Relaxed structures from a DFT study of these cases:
- (cyclopentadienyl)trimethoxohafnium adsorbed on bare W(110)
- the reaction HfCp(OMe)3 → Hf(C5H5)(OMe)2* + OMe* (HfCp(OMe)3 = (cyclopentadienyl)trimethoxohafnium) on bare W(110)
- the reaction HfCp(OMe)3 → HfC8H12O3* + H* + H* (in which further bonds part too; HfCp(OMe)3 = (cyclopentadienyl)trimethoxohafnium) on bare W(110)
- the reaction HfCp(OMe)3 → Hf(OMe)3* + C5H5* (HfCp(OMe)3 = (cyclopentadienyl)trimethoxohafnium) on bare W(110)

They can include metastable forms and reference structures, such as a clean host or a free molecule. Learned potentials proposed many of the starting structures, and made any amorphous part.

A slab (C8H14HfO3W64), relaxed in r2SCAN+rVV10 with the first 32 atoms held:
90
Lattice="10.9511 0 0 -3.6504 10.3248 0 0 0 27.5" pbc="T T F"
W 0.913 1.291 6
W 3.65 1.291 6
W 6.388 1.291 6
W 9.126 1.291 6
W 0 3.872 6
W 2.738 3.872 6
W 5.476 3.872 6
W 8.213 3.872 6
W -0.913 6.453 6
W 1.825 6.453 6
W 4.563 6.453 6
W 7.301 6.453 6
W -1.825 9.034 6
W 0.913 9.034 6
W 3.65 9.034 6
W 6.388 9.034 6
W 0 0 8.235
W 2.738 0 8.235
W 5.476 0 8.235
W 8.213 0 8.235
W -0.913 2.581 8.235
W 1.825 2.581 8.235
W 4.563 2.581 8.235
W 7.301 2.581 8.235
W -1.825 5.162 8.235
W 0.913 5.162 8.235
W 3.65 5.162 8.235
W 6.388 5.162 8.235
W -2.738 7.744 8.235
W 0 7.744 8.235
W 2.738 7.744 8.235
W 5.476 7.744 8.235
W 0.899 1.269 10.441
W 3.642 1.287 10.465
W 6.367 1.308 10.488
W 9.116 1.293 10.475
W -0.003 3.862 10.463
W 2.744 3.881 10.495
W 5.455 3.884 10.488
W 8.213 3.869 10.471
W -0.889 6.438 10.488
W 1.841 6.438 10.488
W 4.569 6.462 10.464
W 7.31 6.454 10.469
W -1.82 9.026 10.475
W 0.91 9.034 10.47
W 3.649 9.042 10.47
W 6.386 9.031 10.479
W 0.01 0.012 12.622
W 5.471 0.003 12.623
W 8.209 0.014 12.646
W 1.779 2.524 12.593
W 7.314 2.59 12.637
W 10.024 2.58 12.64
W -1.822 5.161 12.625
W 6.418 5.184 12.606
W -2.723 7.746 12.645
W 0.006 7.761 12.637
W 2.752 7.782 12.601
W 5.495 7.769 12.616
W -0.909 10.316 12.644
W 4.54 2.559 12.81
W 0.906 5.136 12.815
W 3.691 5.22 12.76
O 4.475 2.68 14.878
O 1.051 5.13 14.858
O 3.679 5.219 14.854
Hf 2.484 3.49 15.113
H 0.084 6.901 15.29
H 6.481 2.612 15.365
H 5.662 5.103 15.466
H 4.923 6.724 15.51
H 1.836 6.884 15.64
H 5.572 1.118 15.68
C 5.518 2.213 15.715
C 4.74 5.659 15.687
C 0.916 6.289 15.664
H 0.563 1.033 15.793
C 1.126 1.751 16.368
H 3.106 0.761 16.589
H -0.313 3.429 16.601
H 5.352 2.546 16.741
H 4.467 5.5 16.736
H 0.69 5.992 16.692
C 2.467 1.607 16.795
C 0.66 3.01 16.809
C 2.821 2.77 17.522
C 1.706 3.637 17.529
H 3.763 2.961 18.011
H 1.665 4.598 18.018

A slab (C8H14HfO3W64), relaxed in r2SCAN+rVV10 with the first 32 atoms held:
90
Lattice="10.9511 0 0 -3.6504 10.3248 0 0 0 27.5" pbc="T T F"
W 0.913 1.291 6
W 3.65 1.291 6
W 6.388 1.291 6
W 9.126 1.291 6
W 0 3.872 6
W 2.738 3.872 6
W 5.476 3.872 6
W 8.213 3.872 6
W -0.913 6.453 6
W 1.825 6.453 6
W 4.563 6.453 6
W 7.301 6.453 6
W -1.825 9.034 6
W 0.913 9.034 6
W 3.65 9.034 6
W 6.388 9.034 6
W 0 0 8.235
W 2.738 0 8.235
W 5.476 0 8.235
W 8.213 0 8.235
W -0.913 2.581 8.235
W 1.825 2.581 8.235
W 4.563 2.581 8.235
W 7.301 2.581 8.235
W -1.825 5.162 8.235
W 0.913 5.162 8.235
W 3.65 5.162 8.235
W 6.388 5.162 8.235
W -2.738 7.744 8.235
W 0 7.744 8.235
W 2.738 7.744 8.235
W 5.476 7.744 8.235
W 0.911 1.29 10.471
W 3.633 1.303 10.485
W 6.369 1.305 10.474
W 9.118 1.291 10.464
W 0.016 3.861 10.483
W 2.753 3.864 10.497
W 5.455 3.879 10.491
W 8.218 3.868 10.467
W -0.908 6.448 10.474
W 1.84 6.439 10.486
W 7.308 6.449 10.474
W 4.561 6.456 10.474
W -1.819 9.028 10.476
W 0.912 9.035 10.469
W 3.648 9.042 10.464
W 6.39 9.032 10.478
W 7.311 2.586 12.622
W 10.006 2.579 12.621
W -1.804 5.171 12.646
W 0.922 5.18 12.626
W 6.431 5.181 12.595
W 2.732 7.781 12.617
W 5.487 7.758 12.617
W -0.923 10.285 12.617
W 1.815 10.308 12.617
W 4.546 10.321 12.62
W 7.29 10.3 12.606
W -2.72 7.735 12.652
W 0.004 7.734 12.653
W 1.807 2.542 12.758
W 4.559 2.573 12.758
W 3.669 5.23 12.782
O 1.469 2.455 14.877
H -0.593 2.694 14.899
O 3.929 5.413 14.913
O 4.776 2.547 14.965
H 0.028 1.01 15.14
H 6.811 2.892 15.075
H 5.26 6.979 15.057
C 0.21 2.069 15.361
Hf 3.109 3.598 15.401
H 6.271 1.246 15.528
C 4.347 6.608 15.547
H 3.565 7.373 15.466
C 6.025 2.309 15.591
H 0.124 2.232 16.437
H 6.005 2.64 16.631
H 4.583 6.421 16.596
H 0.658 4.154 17.352
C 1.706 3.928 17.488
H 2.608 5.949 17.471
H 1.778 1.693 17.606
C 2.289 2.643 17.626
C 2.741 4.881 17.55
C 3.968 4.19 17.708
C 3.678 2.808 17.766
H 4.95 4.634 17.779
H 4.39 2.006 17.879

A slab (C8H14HfO3W64), relaxed in r2SCAN+rVV10 with the first 32 atoms held:
90
Lattice="10.9511 0 0 -3.6504 10.3248 0 0 0 27.5" pbc="T T F"
W 0.913 1.291 6
W 3.65 1.291 6
W 6.388 1.291 6
W 9.126 1.291 6
W 0 3.872 6
W 2.738 3.872 6
W 5.476 3.872 6
W 8.213 3.872 6
W -0.913 6.453 6
W 1.825 6.453 6
W 4.563 6.453 6
W 7.301 6.453 6
W -1.825 9.034 6
W 0.913 9.034 6
W 3.65 9.034 6
W 6.388 9.034 6
W 0 0 8.235
W 2.738 0 8.235
W 5.476 0 8.235
W 8.213 0 8.235
W -0.913 2.581 8.235
W 1.825 2.581 8.235
W 4.563 2.581 8.235
W 7.301 2.581 8.235
W -1.825 5.162 8.235
W 0.913 5.162 8.235
W 3.65 5.162 8.235
W 6.388 5.162 8.235
W -2.738 7.744 8.235
W 0 7.744 8.235
W 2.738 7.744 8.235
W 5.476 7.744 8.235
W 0.909 1.292 10.475
W 3.656 1.279 10.471
W 6.388 1.291 10.467
W 9.119 1.3 10.468
W -0.012 3.874 10.467
W 2.732 3.866 10.468
W 5.46 3.881 10.491
W 8.188 3.89 10.484
W 1.84 6.442 10.479
W 4.574 6.446 10.497
W -0.913 6.453 10.467
W 7.287 6.464 10.491
W -1.812 9.033 10.471
W 0.928 9.023 10.475
W 3.666 9.024 10.48
W 6.391 9.042 10.468
W 0.017 0.037 12.599
W 8.208 0.045 12.62
W 4.566 2.521 12.614
W 1.796 2.552 12.598
W 7.296 2.585 12.634
W 10.018 2.596 12.643
W 0.869 5.152 12.619
W 9.121 5.166 12.634
W 0.027 7.738 12.638
W -2.681 7.76 12.614
W -0.899 10.315 12.63
W 1.84 10.301 12.639
W 3.582 5.093 12.737
W 2.781 7.713 12.692
W 5.518 7.832 12.738
W 6.39 5.161 12.813
O 3.617 4.675 14.805
O 5.922 7.939 14.807
O 6.22 5.285 14.913
H 4.583 2.843 15.005
H 7.969 7.622 15.002
Hf 4.461 6.525 15.172
H 7.392 9.311 15.245
H 2.799 2.84 15.254
C 3.72 3.417 15.413
C 7.147 8.254 15.41
H 7.065 3.576 15.722
H 8.108 5.012 15.717
H 1.91 8.276 15.847
C 7.077 4.664 15.857
C 2.668 7.762 16.42
H 3.901 3.528 16.488
H 7.105 8.052 16.486
H 4.257 9.305 16.636
H 1.806 5.725 16.668
H 6.743 4.911 16.872
C 2.605 6.422 16.875
C 3.898 8.311 16.859
C 3.797 6.141 17.581
C 4.598 7.311 17.571
H 5.562 7.419 18.046
H 4.049 5.208 18.065

A slab (C8H14HfO3W64), relaxed in r2SCAN+rVV10 with the first 32 atoms held:
90
Lattice="10.9511 0 0 -3.6504 10.3248 0 0 0 27.5" pbc="T T F"
W 0.913 1.291 6
W 3.65 1.291 6
W 6.388 1.291 6
W 9.126 1.291 6
W 0 3.872 6
W 2.738 3.872 6
W 5.476 3.872 6
W 8.213 3.872 6
W -0.913 6.453 6
W 1.825 6.453 6
W 4.563 6.453 6
W 7.301 6.453 6
W -1.825 9.034 6
W 0.913 9.034 6
W 3.65 9.034 6
W 6.388 9.034 6
W 0 0 8.235
W 2.738 0 8.235
W 5.476 0 8.235
W 8.213 0 8.235
W -0.913 2.581 8.235
W 1.825 2.581 8.235
W 4.563 2.581 8.235
W 7.301 2.581 8.235
W -1.825 5.162 8.235
W 0.913 5.162 8.235
W 3.65 5.162 8.235
W 6.388 5.162 8.235
W -2.738 7.744 8.235
W 0 7.744 8.235
W 2.738 7.744 8.235
W 5.476 7.744 8.235
W 0.912 1.291 10.475
W 3.638 1.3 10.483
W 6.39 1.289 10.471
W 9.125 1.293 10.475
W 0.02 3.863 10.487
W 2.718 3.885 10.504
W 5.462 3.881 10.482
W 8.214 3.872 10.469
W -0.896 6.441 10.471
W 1.841 6.437 10.487
W 4.562 6.454 10.474
W 7.303 6.456 10.466
W -1.827 9.031 10.466
W 0.912 9.033 10.47
W 3.648 9.035 10.476
W 6.384 9.037 10.478
W 5.486 0.002 12.643
W 4.596 2.558 12.588
W 7.302 2.57 12.642
W 10.022 2.564 12.624
W 6.41 5.169 12.619
W 9.11 5.151 12.599
W 8.208 7.748 12.621
W 0.007 7.763 12.598
W 2.748 7.765 12.626
W 5.481 7.758 12.624
W -0.911 10.301 12.62
W 7.288 10.314 12.624
W 8.206 0.005 12.654
W 1.802 2.558 12.766
W 0.924 5.154 12.785
W 3.663 5.193 12.768
H 3.055 0.445 14.878
O 2.167 2.314 14.927
H 6.08 4.714 14.883
O 4.022 4.933 14.922
O 0.563 5.386 14.941
H -1.472 5.653 15.169
H -0.494 7.139 15.202
C 2.353 1.037 15.504
Hf 2.18 4.271 15.462
C 5.287 5.193 15.497
C -0.518 6.084 15.514
H 1.396 0.515 15.582
H 5.461 6.271 15.551
H 2.839 1.122 16.479
H 5.365 4.732 16.484
H -0.486 6.034 16.603
H -0.134 4.214 17.644
H 1.38 6.464 17.607
C 1.811 3.164 17.733
C 3.143 3.643 17.728
C 0.943 4.269 17.674
C 3.086 5.058 17.707
C 1.736 5.446 17.658
H 3.925 5.736 17.711
H 1.497 2.133 17.763
H 4.039 3.038 17.757

A slab (C8H14HfO3W64), relaxed in r2SCAN+rVV10 with the first 32 atoms held:
90
Lattice="10.9511 0 0 -3.6504 10.3248 0 0 0 27.5" pbc="T T F"
W 0.913 1.291 6
W 3.65 1.291 6
W 6.388 1.291 6
W 9.126 1.291 6
W 0 3.872 6
W 2.738 3.872 6
W 5.476 3.872 6
W 8.213 3.872 6
W -0.913 6.453 6
W 1.825 6.453 6
W 4.563 6.453 6
W 7.301 6.453 6
W -1.825 9.034 6
W 0.913 9.034 6
W 3.65 9.034 6
W 6.388 9.034 6
W 0 0 8.235
W 2.738 0 8.235
W 5.476 0 8.235
W 8.213 0 8.235
W -0.913 2.581 8.235
W 1.825 2.581 8.235
W 4.563 2.581 8.235
W 7.301 2.581 8.235
W -1.825 5.162 8.235
W 0.913 5.162 8.235
W 3.65 5.162 8.235
W 6.388 5.162 8.235
W -2.738 7.744 8.235
W 0 7.744 8.235
W 2.738 7.744 8.235
W 5.476 7.744 8.235
W 0.93 1.276 10.491
W 3.653 1.292 10.473
W 6.395 1.288 10.476
W 9.132 1.286 10.472
W -0.001 3.872 10.469
W 2.733 3.878 10.47
W 5.477 3.871 10.476
W 8.219 3.866 10.476
W -0.929 6.468 10.49
W 1.817 6.459 10.467
W 4.555 6.455 10.47
W 7.3 6.45 10.473
W -1.822 9.032 10.477
W 0.892 9.045 10.49
W 3.649 9.034 10.469
W 6.408 9.023 10.491
W 5.51 0.015 12.621
W 10.95 0 12.624
W -0.906 2.574 12.645
W 1.827 2.622 12.614
W 4.579 2.602 12.612
W 7.316 2.57 12.649
W 6.374 5.14 12.612
W 9.124 5.124 12.62
W 0.902 5.17 12.631
W 3.635 5.173 12.633
W 5.438 7.728 12.614
W 2.727 7.751 12.631
W 4.571 10.321 12.645
W -0.016 7.756 12.652
W 2.774 0.052 12.806
W 8.175 7.692 12.805
O 2.891 0.331 14.855
O 7.955 7.484 14.855
H 3.97 2.018 15.338
H 6.73 5.899 15.332
H 0.949 7.07 15.322
H 2.19 2.208 15.376
H 5.954 7.512 15.383
Hf -1.689 8.937 15.541
C 3.024 1.528 15.602
C 6.875 6.953 15.603
C 0.337 7.505 16.102
O -3.13 9.952 16.259
H -0.481 1.41 16.397
H -1.199 5.936 16.449
H 1.305 9.478 16.439
H 5.804 10.285 16.398
H 3.014 1.299 16.672
C -0.781 6.894 16.722
H 7.092 7.032 16.672
C 0.542 8.765 16.717
C 10.403 0.377 16.754
C -1.27 7.775 17.71
C -0.45 8.936 17.707
H 10.408 0.374 17.85
H -0.574 9.795 18.35
H -2.119 7.609 18.356

A slab (C8H14HfO3W64), relaxed in r2SCAN+rVV10 with the first 32 atoms held:
90
Lattice="10.9511 0 0 -3.6504 10.3248 0 0 0 27.5" pbc="T T F"
W 0.913 1.291 6
W 3.65 1.291 6
W 6.388 1.291 6
W 9.126 1.291 6
W 0 3.872 6
W 2.738 3.872 6
W 5.476 3.872 6
W 8.213 3.872 6
W -0.913 6.453 6
W 1.825 6.453 6
W 4.563 6.453 6
W 7.301 6.453 6
W -1.825 9.034 6
W 0.913 9.034 6
W 3.65 9.034 6
W 6.388 9.034 6
W 0 0 8.235
W 2.738 0 8.235
W 5.476 0 8.235
W 8.213 0 8.235
W -0.913 2.581 8.235
W 1.825 2.581 8.235
W 4.563 2.581 8.235
W 7.301 2.581 8.235
W -1.825 5.162 8.235
W 0.913 5.162 8.235
W 3.65 5.162 8.235
W 6.388 5.162 8.235
W -2.738 7.744 8.235
W 0 7.744 8.235
W 2.738 7.744 8.235
W 5.476 7.744 8.235
W 0.917 1.284 10.47
W 3.651 1.29 10.468
W 6.383 1.296 10.475
W 9.125 1.291 10.476
W -0.002 3.87 10.473
W 2.72 3.887 10.491
W 5.47 3.876 10.472
W 8.207 3.875 10.475
W -0.892 6.442 10.49
W 1.822 6.455 10.477
W 4.543 6.464 10.491
W 7.302 6.452 10.468
W -1.817 9.028 10.468
W 0.93 9.019 10.49
W 3.652 9.037 10.473
W 6.396 9.032 10.47
W 5.478 0.038 12.621
W 8.229 0.024 12.612
W 1.824 2.539 12.614
W 4.557 2.588 12.644
W 7.284 2.593 12.648
W 10.022 2.56 12.612
W 9.093 5.147 12.62
W 3.652 5.162 12.625
W 6.38 5.166 12.645
W -2.725 7.736 12.632
W 5.514 7.759 12.614
W -3.634 10.314 12.633
W -0.901 10.316 12.632
W 0.017 7.731 12.652
W 0.875 5.109 12.805
W 2.776 7.796 12.804
O 0.764 4.825 14.855
O 3.002 8.003 14.854
H -0.31 3.133 15.331
H 4.244 9.577 15.322
H 1.471 2.95 15.372
H 5.005 7.957 15.375
H -0.928 8.4 15.365
Hf 1.707 6.538 15.539
C 0.633 3.626 15.598
C 4.09 8.526 15.596
C -0.311 7.963 16.14
O 3.158 5.519 16.232
H 5.175 5.199 16.408
H 4.162 3.749 16.469
H -1.273 5.986 16.475
H 1.229 9.531 16.479
H 0.639 3.853 16.669
C -0.507 6.698 16.748
H 3.876 8.452 16.666
C 0.815 8.57 16.749
C 4.223 4.798 16.774
C 0.499 6.519 17.722
C 1.318 7.681 17.723
H 4.207 4.855 17.868
H 0.632 5.656 18.356
H 2.178 7.842 18.357

A slab (C8H14HfO3W64), relaxed in r2SCAN+rVV10 with the first 32 atoms held:
90
Lattice="10.9511 0 0 -3.6504 10.3248 0 0 0 27.5" pbc="T T F"
W 0.913 1.291 6
W 3.65 1.291 6
W 6.388 1.291 6
W 9.126 1.291 6
W 0 3.872 6
W 2.738 3.872 6
W 5.476 3.872 6
W 8.213 3.872 6
W -0.913 6.453 6
W 1.825 6.453 6
W 4.563 6.453 6
W 7.301 6.453 6
W -1.825 9.034 6
W 0.913 9.034 6
W 3.65 9.034 6
W 6.388 9.034 6
W 0 0 8.235
W 2.738 0 8.235
W 5.476 0 8.235
W 8.213 0 8.235
W -0.913 2.581 8.235
W 1.825 2.581 8.235
W 4.563 2.581 8.235
W 7.301 2.581 8.235
W -1.825 5.162 8.235
W 0.913 5.162 8.235
W 3.65 5.162 8.235
W 6.388 5.162 8.235
W -2.738 7.744 8.235
W 0 7.744 8.235
W 2.738 7.744 8.235
W 5.476 7.744 8.235
W 0.883 1.257 10.45
W 3.64 1.291 10.475
W 6.365 1.307 10.479
W 9.123 1.281 10.486
W 0.002 3.866 10.474
W 2.754 3.894 10.477
W 5.46 3.885 10.488
W 8.215 3.868 10.465
W -0.893 6.443 10.478
W 1.846 6.445 10.486
W 4.571 6.466 10.471
W 7.306 6.456 10.477
W -1.833 9.026 10.485
W 0.906 9.035 10.467
W 3.65 9.04 10.474
W 6.381 9.024 10.482
W 5.434 0.017 12.64
W 8.197 0.032 12.631
W 1.79 2.545 12.569
W 7.292 2.584 12.626
W -1.806 5.151 12.618
W 6.415 5.172 12.611
W -0.017 7.749 12.642
W 2.771 7.756 12.621
W 5.481 7.782 12.643
W 9.994 2.57 12.682
W -2.711 7.74 12.653
W -0.933 10.295 12.672
W 0 0.027 12.763
W 4.571 2.555 12.801
W 0.878 5.161 12.787
W 3.682 5.212 12.751
H 1.466 8.652 13.707
H 6.946 8.632 13.772
C 1.612 0.988 14.279
C 0.37 1.853 14.29
O 3.607 5.09 14.85
O 4.372 2.596 14.866
O 0.981 5.008 14.891
Hf 2.36 3.379 14.988
H 2.747 6.863 15.51
H 6.252 2.176 15.595
H -0.955 5.199 15.606
H 4.524 6.759 15.624
C 2.082 0.959 15.656
C 0.205 2.277 15.671
H 5.756 3.885 15.714
C 3.591 6.199 15.735
H 0.049 6.659 15.699
C 5.411 2.849 15.798
C 0.06 5.569 15.806
H 2.95 0.409 15.987
H -0.621 2.875 16.025
C 1.19 1.673 16.475
H 5.039 2.663 16.813
H 0.349 5.304 16.83
H 3.503 5.842 16.769
H 1.263 1.762 17.553

A slab (C8H14HfO3W64), relaxed in r2SCAN+rVV10 with the first 32 atoms held:
90
Lattice="10.9511 0 0 -3.6504 10.3248 0 0 0 27.5" pbc="T T F"
W 0.913 1.291 6
W 3.65 1.291 6
W 6.388 1.291 6
W 9.126 1.291 6
W 0 3.872 6
W 2.738 3.872 6
W 5.476 3.872 6
W 8.213 3.872 6
W -0.913 6.453 6
W 1.825 6.453 6
W 4.563 6.453 6
W 7.301 6.453 6
W -1.825 9.034 6
W 0.913 9.034 6
W 3.65 9.034 6
W 6.388 9.034 6
W 0 0 8.235
W 2.738 0 8.235
W 5.476 0 8.235
W 8.213 0 8.235
W -0.913 2.581 8.235
W 1.825 2.581 8.235
W 4.563 2.581 8.235
W 7.301 2.581 8.235
W -1.825 5.162 8.235
W 0.913 5.162 8.235
W 3.65 5.162 8.235
W 6.388 5.162 8.235
W -2.738 7.744 8.235
W 0 7.744 8.235
W 2.738 7.744 8.235
W 5.476 7.744 8.235
W 0.914 1.281 10.467
W 3.667 1.29 10.492
W 6.373 1.298 10.483
W 9.13 1.287 10.474
W 0.011 3.867 10.484
W 2.755 3.858 10.506
W 5.475 3.879 10.48
W 8.22 3.874 10.47
W 1.829 6.443 10.479
W 7.298 6.448 10.479
W -0.912 6.453 10.47
W 4.574 6.459 10.459
W -1.836 9.022 10.453
W 0.908 9.03 10.472
W 3.64 9.043 10.48
W 6.386 9.035 10.473
W -0.002 0.01 12.644
W 8.244 0 12.629
W -0.906 2.576 12.638
W 7.328 2.599 12.612
W -1.804 5.154 12.645
W 0.862 5.182 12.646
W 6.38 5.174 12.625
W 0.012 7.729 12.646
W 2.746 7.728 12.605
W 5.474 7.74 12.635
W -2.724 7.752 12.628
W -0.942 10.301 12.631
W 1.821 2.511 12.714
W 3.676 5.17 12.669
W 4.646 2.576 12.772
W 1.842 10.288 12.774
O 2.175 4.313 14.055
O 4.521 2.643 14.901
O 1.873 10.24 14.937
Hf 3.694 0.766 15.105
H 5.52 4.335 15.527
C 2.01 4.518 15.468
H 3.822 9.97 15.546
H 6.452 2.823 15.637
H 2.812 8.509 15.551
H 1.939 5.592 15.653
C 5.46 3.27 15.771
H 1.091 4.02 15.786
C 2.819 9.586 15.762
H 2.875 4.099 15.979
H -2.232 9.076 15.953
H 0.791 1.337 16.242
C -1.636 9.816 16.465
C 1.686 0.862 16.616
H 5.134 3.138 16.808
H 2.574 9.763 16.813
H 0.157 8.662 17.097
C -0.376 9.602 17.07
C 2.737 1.485 17.332
C 3.723 0.51 17.608
H 2.781 2.524 17.621
H 4.646 0.676 18.143

A slab (C8H14HfO3W64), relaxed in r2SCAN+rVV10 with the first 32 atoms held:
90
Lattice="10.9511 0 0 -3.6504 10.3248 0 0 0 27.5" pbc="T T F"
W 0.913 1.291 6
W 3.65 1.291 6
W 6.388 1.291 6
W 9.126 1.291 6
W 0 3.872 6
W 2.738 3.872 6
W 5.476 3.872 6
W 8.213 3.872 6
W -0.913 6.453 6
W 1.825 6.453 6
W 4.563 6.453 6
W 7.301 6.453 6
W -1.825 9.034 6
W 0.913 9.034 6
W 3.65 9.034 6
W 6.388 9.034 6
W 0 0 8.235
W 2.738 0 8.235
W 5.476 0 8.235
W 8.213 0 8.235
W -0.913 2.581 8.235
W 1.825 2.581 8.235
W 4.563 2.581 8.235
W 7.301 2.581 8.235
W -1.825 5.162 8.235
W 0.913 5.162 8.235
W 3.65 5.162 8.235
W 6.388 5.162 8.235
W -2.738 7.744 8.235
W 0 7.744 8.235
W 2.738 7.744 8.235
W 5.476 7.744 8.235
W 3.667 1.3 10.442
W 0.918 1.271 10.48
W 6.396 1.291 10.478
W 9.132 1.286 10.48
W 0.002 3.866 10.468
W 2.71 3.869 10.458
W 5.478 3.872 10.477
W 8.21 3.867 10.48
W -0.909 6.432 10.476
W 7.29 6.445 10.453
W 1.812 6.463 10.514
W 4.56 6.479 10.459
W -1.818 9.008 10.474
W 0.924 9.034 10.505
W 3.649 9.038 10.482
W 6.4 9.036 10.475
W 5.501 0.016 12.646
W 8.231 0 12.634
W -0.902 2.553 12.633
W 1.835 2.588 12.609
W 4.577 2.605 12.614
W 9.113 5.116 12.597
W 3.66 5.161 12.613
W 6.395 5.164 12.646
W 5.506 7.734 12.602
W 2.761 0.076 12.687
W 7.3 2.574 12.652
W -2.726 7.737 12.666
W -3.647 10.321 12.668
W 0.877 5.128 12.786
W -0.003 7.697 12.785
W 2.793 7.75 12.799
C -2.149 9.436 14.517
C -1.585 8.009 14.613
C 0.202 9.556 14.633
C 2.632 0.034 14.799
C -0.114 8.114 14.854
O 0.924 5.052 14.992
O 2.874 7.737 14.998
H -3.097 9.681 15.018
H 1.158 9.948 15.004
Hf 2.818 5.71 15.151
H -2.106 7.26 15.209
H 2.547 0.881 15.469
H 3.482 9.636 15.543
H -0.217 3.431 15.568
H -1.017 5.011 15.685
H 0.347 7.569 15.673
H 4.731 8.387 15.686
C -0.069 4.483 15.832
C 3.664 8.596 15.826
H 5.632 3.843 16.099
O 3.948 4.96 16.503
H 0.244 4.568 16.878
H 3.387 8.436 16.873
C 5.064 4.233 16.95
H 5.716 4.879 17.545
H 4.74 3.396 17.576
